Relaxed surfaces of Ba2Mg14Pt8Cu21 (P-3m1)

Miller indices refer to the conventional cell with roughly a = 5.0 Å, c = 34.6 Å. A slab's termination, or an adsorbate's site, needn't be the most stable one. Unless it was free, the lattice is the bulk crystal's, which may come from another functional.

A (0001) slab with Ba2Cu21Mg12Pt6 beyond the crystal's formula (4 Ba, 42 Cu, 26 Mg and 14 Pt atoms), relaxed in r2SCAN:
86
Lattice="4.872 0 0 -2.436 4.2192 0 0 0 80.2008" pbc="T T F"
Ba 0 0 7.295
Cu 2.436 0.034 9.393
Cu 1.247 2.093 9.393
Cu 3.625 2.093 9.393
Mg 0 0 11.025
Pt 0 2.813 11.481
Mg 2.436 1.406 12.047
Cu 0 1.41 13.627
Cu -1.215 3.514 13.627
Cu 1.215 3.514 13.627
Mg 2.436 1.406 15.27
Pt 0 0 15.753
Mg 0 2.813 16.282
Cu 1.217 0.702 17.903
Cu 3.655 0.702 17.903
Cu 2.436 2.814 17.903
Mg 0 2.813 19.548
Pt 2.436 1.406 20.044
Mg 0 0 20.562
Cu 2.436 0 22.193
Cu -1.218 2.109 22.193
Cu 1.218 2.109 22.193
Mg 0 0 23.835
Pt 0 2.813 24.341
Mg 2.436 1.406 24.855
Cu 0 1.406 26.489
Cu -1.218 3.516 26.489
Cu 1.218 3.516 26.489
Mg 2.436 1.406 28.12
Pt 0 0 28.639
Mg 0 2.813 29.149
Cu 1.219 0.704 30.782
Cu 3.653 0.704 30.782
Cu 2.436 2.812 30.782
Mg 0 2.813 32.4
Pt 2.436 1.406 32.93
Mg 0 0 33.402
Cu -1.214 2.112 35.066
Cu 1.214 2.112 35.066
Cu 0 4.215 35.066
Mg 0 0 36.534
Pt 0 2.813 37.227
Ba 2.436 1.406 38.654
Ba 0 2.813 41.547
Pt 2.436 1.406 42.974
Mg 0 0 43.667
Cu 2.436 0.004 45.135
Cu 1.222 2.107 45.135
Cu 3.65 2.107 45.135
Mg 0 0 46.798
Pt 0 2.813 47.271
Mg 2.436 1.406 47.801
Cu 0 1.407 49.419
Cu -1.217 3.516 49.419
Cu 1.217 3.516 49.419
Mg 2.436 1.406 51.052
Pt 0 0 51.562
Mg 0 2.813 52.081
Cu 1.218 0.703 53.712
Cu 3.654 0.703 53.712
Cu 2.436 2.813 53.712
Mg 0 2.813 55.346
Pt 2.436 1.406 55.86
Mg 0 0 56.366
Cu 2.436 0 58.007
Cu -1.218 2.11 58.007
Cu 1.218 2.11 58.007
Mg 0 0 59.639
Pt 0 2.813 60.157
Mg 2.436 1.406 60.653
Cu 0 1.405 62.298
Cu -1.219 3.517 62.298
Cu 1.219 3.517 62.298
Mg 2.436 1.406 63.919
Pt 0 0 64.448
Mg 0 2.813 64.931
Cu 1.221 0.705 66.574
Cu 3.651 0.705 66.574
Cu 2.436 2.809 66.574
Mg 0 2.813 68.154
Pt 2.436 1.406 68.72
Mg 0 0 69.176
Cu -1.189 2.127 70.807
Cu 1.189 2.127 70.807
Cu 0 4.185 70.807
Ba 0 0 72.906

A (0001) slab (2 Ba, 21 Cu, 14 Mg and 8 Pt atoms), relaxed in r2SCAN:
45
Lattice="4.872 0 0 -2.436 4.2192 0 0 0 48.6894" pbc="T T F"
Ba 0 2.813 7.829
Pt 2.436 1.406 9.336
Mg 0 0 10.001
Cu 2.436 0.003 11.479
Cu 1.22 2.108 11.479
Cu 3.652 2.108 11.479
Mg 0 0 13.138
Pt 0 2.813 13.611
Mg 2.436 1.406 14.143
Cu 0 1.407 15.758
Cu -1.217 3.516 15.758
Cu 1.217 3.516 15.758
Mg 2.436 1.406 17.391
Pt 0 0 17.899
Mg 0 2.813 18.42
Cu 1.218 0.703 20.049
Cu 3.654 0.703 20.049
Cu 2.436 2.813 20.049
Mg 0 2.813 21.685
Pt 2.436 1.406 22.196
Mg 0 0 22.708
Cu 2.436 0 24.345
Cu -1.218 2.11 24.345
Cu 1.218 2.11 24.345
Mg 0 0 25.982
Pt 0 2.813 26.493
Mg 2.436 1.406 27.005
Cu 0 1.406 28.64
Cu -1.218 3.516 28.64
Cu 1.218 3.516 28.64
Mg 2.436 1.406 30.269
Pt 0 0 30.79
Mg 0 2.813 31.299
Cu 1.219 0.704 32.932
Cu 3.653 0.704 32.932
Cu 2.436 2.812 32.932
Mg 0 2.813 34.547
Pt 2.436 1.406 35.078
Mg 0 0 35.551
Cu -1.216 2.111 37.21
Cu 1.216 2.111 37.21
Cu 0 4.216 37.21
Mg 0 0 38.688
Pt 0 2.813 39.354
Ba 2.436 1.406 40.86

A (0001) slab with Ba2Cu15Mg8Pt4 beyond the crystal's formula (4 Ba, 36 Cu, 22 Mg and 12 Pt atoms), relaxed in r2SCAN:
74
Lattice="4.872 0 0 -2.436 4.2192 0 0 0 71.9519" pbc="T T F"
Ba 2.436 1.406 7.493
Cu 0 1.44 9.589
Cu -1.189 3.499 9.589
Cu 1.189 3.499 9.589
Mg 2.436 1.406 11.221
Pt 0 0 11.675
Mg 0 2.813 12.239
Cu 1.214 0.701 13.82
Cu 3.658 0.701 13.82
Cu 2.436 2.817 13.82
Mg 0 2.813 15.463
Pt 2.436 1.406 15.946
Mg 0 0 16.475
Cu 2.436 0.001 18.095
Cu 1.219 2.109 18.095
Cu 3.653 2.109 18.095
Mg 0 0 19.742
Pt 0 2.813 20.235
Mg 2.436 1.406 20.754
Cu 0 1.407 22.384
Cu -1.218 3.516 22.384
Cu 1.218 3.516 22.384
Mg 2.436 1.406 24.017
Pt 0 0 24.532
Mg 0 2.813 25.042
Cu 1.218 0.703 26.674
Cu 3.654 0.703 26.674
Cu 2.436 2.812 26.674
Mg 0 2.813 28.293
Pt 2.436 1.406 28.821
Mg 0 0 29.292
Cu -1.214 2.112 30.957
Cu 1.214 2.112 30.957
Cu 0 4.215 30.957
Mg 0 0 32.422
Pt 0 2.813 33.118
Ba 2.436 1.406 34.541
Ba 0 2.813 37.411
Pt 2.436 1.406 38.834
Mg 0 0 39.529
Cu 2.436 0.004 40.995
Cu 1.222 2.108 40.995
Cu 3.65 2.108 40.995
Mg 0 0 42.66
Pt 0 2.813 43.131
Mg 2.436 1.406 43.659
Cu 0 1.407 45.277
Cu -1.218 3.516 45.277
Cu 1.218 3.516 45.277
Mg 2.436 1.406 46.91
Pt 0 0 47.42
Mg 0 2.813 47.935
Cu 1.218 0.703 49.568
Cu 3.654 0.703 49.568
Cu 2.436 2.813 49.568
Mg 0 2.813 51.198
Pt 2.436 1.406 51.717
Mg 0 0 52.21
Cu -1.217 2.11 53.857
Cu 1.217 2.11 53.857
Cu 0 4.218 53.857
Mg 0 0 55.477
Pt 0 2.813 56.006
Mg 2.436 1.406 56.489
Cu 0 1.402 58.132
Cu -1.222 3.518 58.132
Cu 1.222 3.518 58.132
Mg 2.436 1.406 59.713
Pt 0 0 60.277
Mg 0 2.813 60.731
Cu 1.247 0.72 62.363
Cu 3.625 0.72 62.363
Cu 2.436 2.779 62.363
Ba 0 2.813 64.459

A (0001) slab with Ba4Pt2 beyond the crystal's formula (6 Ba, 21 Cu, 14 Mg and 10 Pt atoms), relaxed in r2SCAN:
51
Lattice="4.872 0 0 -2.436 4.2192 0 0 0 58.6633" pbc="T T F"
Ba 0 0 7.102
Pt 0 2.813 8.663
Ba 2.436 1.406 10.059
Ba 0 2.813 12.906
Pt 2.436 1.406 14.296
Mg 0 0 15.004
Cu 2.436 0.004 16.461
Cu 1.222 2.107 16.461
Cu 3.65 2.107 16.461
Mg 0 0 18.128
Pt 0 2.813 18.595
Mg 2.436 1.406 19.126
Cu 0 1.407 20.743
Cu -1.217 3.516 20.743
Cu 1.217 3.516 20.743
Mg 2.436 1.406 22.379
Pt 0 0 22.885
Mg 0 2.813 23.405
Cu 1.218 0.703 25.035
Cu 3.654 0.703 25.035
Cu 2.436 2.813 25.035
Mg 0 2.813 26.672
Pt 2.436 1.406 27.182
Mg 0 0 27.694
Cu 2.436 0 29.332
Cu -1.218 2.11 29.332
Cu 1.218 2.11 29.332
Mg 0 0 30.969
Pt 0 2.813 31.481
Mg 2.436 1.406 31.991
Cu 0 1.406 33.628
Cu -1.218 3.516 33.628
Cu 1.218 3.516 33.628
Mg 2.436 1.406 35.258
Pt 0 0 35.779
Mg 0 2.813 36.284
Cu 1.219 0.704 37.92
Cu 3.653 0.704 37.92
Cu 2.436 2.812 37.92
Mg 0 2.813 39.537
Pt 2.436 1.406 40.068
Mg 0 0 40.535
Cu -1.214 2.112 42.203
Cu 1.214 2.112 42.203
Cu 0 4.215 42.203
Mg 0 0 43.659
Pt 0 2.813 44.367
Ba 2.436 1.406 45.757
Ba 0 2.813 48.604
Pt 2.436 1.406 50.001
Ba 0 0 51.561
